Relaxed structures from a DFT study of the aqueous cleavage of the Si-N bond of Si(OH)3-N(SiH3)2 (a cluster model of silicon nitride) by OH⁻; 3 further explicit waters

They can include metastable forms and fragments. Learned potentials proposed many of the starting structures.

The reactants' complex (16 H, 1 N, 7 O and 3 Si atoms, charge -1, singlet), relaxed in B3LYP-D4 in a continuum of water:
27
pbc="F F F"
O 0.579 1.906 1.482
Si -0.031 1.079 0.184
O -1.116 2.178 -0.413
O 1.061 0.582 -0.866
N -0.897 -0.336 0.758
Si -0.444 -1.883 0.115
Si -2.171 -0.232 1.928
O -2.159 1.261 -2.799
O 0.289 0.188 -3.32
O 2.685 0.497 2.577
O 3.32 -0.318 0.057
H 1.307 1.439 1.957
H -1.566 1.895 -1.245
H 2.987 0.12 1.709
H -1.327 -2.893 0.763
H 0.959 -2.257 0.42
H -0.646 -1.989 -1.352
H -1.858 -1.015 3.155
H -2.373 1.184 2.317
H -3.455 -0.761 1.394
H -2.795 0.545 -2.653
H 0.243 -0.771 -3.448
H 0.62 0.311 -2.367
H -1.319 0.809 -3.076
H 2.374 -0.266 3.088
H 2.44 0.007 -0.336
H 3.293 -1.282 -0.029

The products' complex (16 H, 1 N, 7 O and 3 Si atoms, charge -1, singlet), relaxed in B3LYP-D4 in a continuum of water:
27
pbc="F F F"
O 1.231 0.093 -3.332
Si 0.88 -0.472 -1.811
O 1.919 -1.749 -1.716
O -0.684 -1.05 -1.877
N -1.528 0.266 0.663
Si -2.738 1.443 0.289
Si -1.543 -0.944 1.901
O 2.053 -0.051 1.669
O 0.343 3.124 -0.967
O 1.024 0.592 -0.636
O 2.207 -2.646 0.867
H 0.669 0.808 -3.663
H 2.03 -2.139 -0.814
H -1.228 -0.774 -1.114
H -2.569 2.725 1.026
H -4.061 0.877 0.65
H -2.708 1.753 -1.163
H -1.016 -0.468 3.208
H -0.717 -2.102 1.478
H -2.947 -1.38 2.105
H 2.925 0.362 1.743
H 2.179 -1.737 1.265
H 1.16 3.606 -1.158
H 0.626 2.168 -0.859
H 1.689 0.242 0.771
H 1.378 -3.061 1.147
H -0.575 0.513 0.328

An intermediate (16 H, 1 N, 7 O and 3 Si atoms, charge -1, singlet), relaxed in B3LYP-D4 in a continuum of water:
27
pbc="F F F"
O 0.201 0.875 1.476
Si 0.17 0.394 -0.164
O 0.006 -1.301 0.391
O 0.176 2.099 -0.613
N 1.716 0.062 -0.963
Si 2.116 -1.568 -1.393
Si 2.759 1.399 -1.324
O -2.365 -2.159 1.343
O -1.256 0.172 -1.074
O -3.387 1.444 0.27
O -2.288 0.319 2.646
H 0.291 1.835 1.565
H 0.593 -1.509 1.131
H -0.122 2.259 -1.518
H 1.019 -2.261 -2.114
H 2.544 -2.424 -0.254
H 3.272 -1.523 -2.332
H 2.33 2.234 -2.478
H 2.988 2.287 -0.157
H 4.093 0.846 -1.693
H -2.198 -2.962 1.859
H -1.478 -1.9 0.969
H -1.566 -0.745 -1.084
H -2.687 1.061 -0.303
H -3.124 1.132 1.163
H -1.38 0.532 2.328
H -2.421 -0.601 2.324

An intermediate (16 H, 1 N, 7 O and 3 Si atoms, charge -1, singlet), relaxed in B3LYP-D4 in a continuum of water:
27
pbc="F F F"
O 1.156 -2.249 -0.888
Si 1.258 -1.063 0.291
O 0.437 -1.243 1.754
O 2.78 -1.677 0.856
N -0.538 -0.454 -0.429
Si -0.584 -0.375 -2.212
Si -1.915 -1.348 0.276
O 0.329 3.343 -1.5
O -0.294 1.343 2.794
O -0.987 2.093 0.363
O 1.788 0.479 -0.088
H 1.935 -2.823 -0.923
H 0.931 -1.731 2.428
H 3.171 -1.205 1.604
H 0.729 0.01 -2.764
H -1.023 -1.68 -2.752
H -1.59 0.649 -2.585
H -2.323 -0.747 1.559
H -3.048 -1.211 -0.679
H -1.603 -2.785 0.404
H -0.21 2.886 -0.766
H -0.59 1.685 1.892
H -0.032 0.424 2.593
H -0.678 0.57 -0.093
H -1.941 2.23 0.268
H 2.741 0.598 0.03
H 0.1 4.281 -1.434
